Relaxed structures: amorphous Hf82Ti18 oxide

A learned potential made each cell by melting and quenching, and DFT then relaxed it at 0 K.

A cell of the glass, with its volume free (Hf27O66Ti6), relaxed in r2SCAN+rVV10:
99
Lattice="10.7267 0 0 0 10.7267 0 0 0 10.7267" pbc="T T T"
O 0.18 2.219 0.201
O 4.305 5.151 0.205
Hf 4.05 7.284 0.205
O 2.175 6.523 0.317
O 5.725 1.47 0.459
O 6.488 3.786 0.545
Hf 9.712 3.927 0.467
O 3.787 9.26 0.482
O 3.068 2.594 0.616
O 6.109 7.151 0.613
O 6.483 9.629 0.958
O 10.636 6.628 1.193
O 2.181 0.38 1.306
O 9.458 0.252 1.443
O 8.254 7.991 1.734
O 1.643 4.25 1.92
Hf 6.031 2.627 2.161
O 3.701 7.496 2.256
O 9.495 4.12 2.379
Hf 1.935 6.303 2.438
Hf 2.926 9.538 2.422
Hf 2.35 2.114 2.471
Hf 6.35 8.409 2.624
O 1.3 8.326 2.737
Hf 9.962 7.761 2.777
O 7.228 1.221 3.039
O 0.27 1.973 3.04
O 4.286 2.431 3.118
O 6.92 4.02 3.294
O 4.857 9.849 3.256
Hf 9.31 0.902 3.361
O 9.699 9.65 3.528
O 0.358 6.028 3.745
O 5.928 6.777 3.688
O 2.406 0.251 3.762
Hf 0.03 3.881 3.882
O 3.107 5.489 3.898
O 7.217 9.308 4.171
O 2.024 2.877 4.45
Hf 6.087 0.237 4.617
Ti 4.617 6.095 4.655
O 9.268 7.419 4.694
O 9.073 2.794 4.815
Ti 7.028 3.716 5.016
O 10.357 0.477 5.206
O 6.016 2.193 5.33
O 5.218 4.486 5.252
Hf 1.568 1.002 5.418
Ti 3.777 3.199 5.353
Hf 9.027 9.353 5.51
O 7.91 0.435 5.683
O 0.25 4.591 5.818
Hf 0.056 6.607 5.818
O 3.575 1.383 6.027
O 7.822 4.963 6.182
O 1.974 7.023 6.153
O 4.591 6.856 6.352
O 5.596 10.12 6.462
O 2.906 3.954 6.612
O 10.575 8.526 6.594
Hf 9.437 1.855 6.667
O 0.718 2.18 6.862
O 7.654 8.669 6.917
O 1.831 10.398 7.03
Hf 3.913 0.007 7.476
O 9.516 10.581 7.488
Ti 2.939 7.082 7.639
Hf 5.854 7.854 7.584
Hf 0.989 4.078 7.73
O 3.882 8.761 7.789
Hf 7.36 10.568 7.787
O 7.826 1.833 7.918
O 10.301 6.091 7.854
O 9.682 3.523 7.994
Hf 8.458 5.152 8.037
Ti 0.459 9.576 8.016
O 5.635 0.882 8.622
O 6.544 4.165 8.618
O 2.248 5.626 8.594
O 1.484 8.148 8.745
O 7.257 6.822 8.788
O 4.705 6.779 9.026
O 2.132 2.979 9.062
O 6.178 9.184 9.116
O 3.376 0.276 9.374
O 0.374 0.015 9.569
Hf 6.74 2.426 9.584
O 9.643 8.2 9.8
O 8.14 10.482 9.764
Hf 0.343 6.808 9.883
O 0.445 4.725 10
Hf 1.884 1.288 10.193
O 8.483 5.197 10.195
Hf 6.253 5.446 10.19
Hf 5.188 10.481 10.41
Ti 9.577 0.781 10.546
Hf 7.77 8.445 10.458
O 8.495 2.357 10.556
Hf 2.481 4.373 10.577
